Relaxed surfaces of TiFe (Pm-3m)

Miller indices refer to the conventional cell with roughly a = 2.9 Å. A slab's termination, or an adsorbate's site, needn't be the most stable one. Unless it was free, the lattice is the bulk crystal's, which may come from another functional.

A (110) slab (5 Fe and 5 Ti atoms), relaxed in RPBE:
10
Lattice="2.978 0 0 0 4.2115 0 0 0 23.123" pbc="T T F"
Ti 0 2.106 7.332
Fe 1.489 0 7.516
Ti 0 0 9.442
Fe 1.489 2.106 9.456
Fe 1.489 0 11.562
Ti 0 2.106 11.562
Ti 0 0 13.681
Fe 1.489 2.106 13.667
Fe 1.489 0 15.607
Ti 0 2.106 15.791

A (110) slab with O added as an adsorbate (20 Fe, 1 O and 20 Ti atoms), relaxed in RPBE with the first 24 atoms held:
41
Lattice="5.956 4.2115 0 -5.956 4.2115 0 0 0 23.123" pbc="T T F"
Ti -2.978 2.106 6.082
Ti 0 2.106 6.082
Ti 2.978 2.106 6.082
Ti 0 6.317 6.082
Fe -4.467 4.212 6.266
Fe -1.489 4.212 6.266
Fe 1.489 4.212 6.266
Fe 4.467 4.212 6.266
Ti 0 0 8.192
Fe -1.489 2.106 8.206
Fe 1.489 2.106 8.206
Ti -2.978 4.212 8.192
Ti 0 4.212 8.192
Ti 2.978 4.212 8.192
Fe -1.489 6.317 8.206
Fe 1.489 6.317 8.206
Ti -2.978 2.106 10.312
Ti 0 2.106 10.312
Ti 2.978 2.106 10.312
Fe -4.467 4.212 10.312
Fe -1.489 4.212 10.312
Fe 1.489 4.212 10.312
Fe 4.467 4.212 10.312
Ti 0 6.317 10.312
Fe -1.489 2.096 12.42
Fe 1.493 2.106 12.4
Ti -5.95 4.211 12.437
Ti -2.984 4.204 12.431
Ti 0.006 4.204 12.431
Ti 2.972 4.211 12.437
Fe -1.489 6.319 12.404
Fe 1.485 6.318 12.4
Fe -4.444 4.202 14.344
Fe 1.466 4.202 14.344
Fe -1.489 4.318 14.323
Fe 4.467 4.082 14.4
Ti 2.979 2.112 14.535
Ti -0.001 6.324 14.535
Ti -0.025 2.078 14.606
Ti 3.003 6.29 14.606
O -1.489 1.4 15.642

A (110) slab with O added as an adsorbate (20 Fe, 1 O and 20 Ti atoms), relaxed in RPBE with the first 24 atoms held:
41
Lattice="5.956 4.2115 0 -5.956 4.2115 0 0 0 23.123" pbc="T T F"
Ti -2.978 2.106 6.082
Ti 0 2.106 6.082
Ti 2.978 2.106 6.082
Ti 0 6.317 6.082
Fe -4.467 4.212 6.266
Fe -1.489 4.212 6.266
Fe 1.489 4.212 6.266
Fe 4.467 4.212 6.266
Ti 0 0 8.192
Fe -1.489 2.106 8.206
Fe 1.489 2.106 8.206
Ti -2.978 4.212 8.192
Ti 0 4.212 8.192
Ti 2.978 4.212 8.192
Fe -1.489 6.317 8.206
Fe 1.489 6.317 8.206
Ti -2.978 2.106 10.312
Ti 0 2.106 10.312
Ti 2.978 2.106 10.312
Fe -4.467 4.212 10.312
Fe -1.489 4.212 10.312
Fe 1.489 4.212 10.312
Fe 4.467 4.212 10.312
Ti 0 6.317 10.312
Fe -1.475 2.106 12.389
Fe 1.489 2.106 12.43
Ti -2.972 4.211 12.434
Ti -0.006 4.212 12.434
Ti 2.984 4.212 12.434
Ti 5.95 4.211 12.434
Fe -1.503 6.317 12.389
Fe 1.489 6.317 12.417
Fe -1.489 4.212 14.333
Fe 4.467 4.212 14.333
Fe 1.489 4.102 14.379
Fe -4.467 4.321 14.379
Ti -2.967 2.106 14.573
Ti 0.016 2.106 14.563
Ti 2.962 2.106 14.563
Ti -0.011 6.317 14.573
O 1.489 6.317 15.712
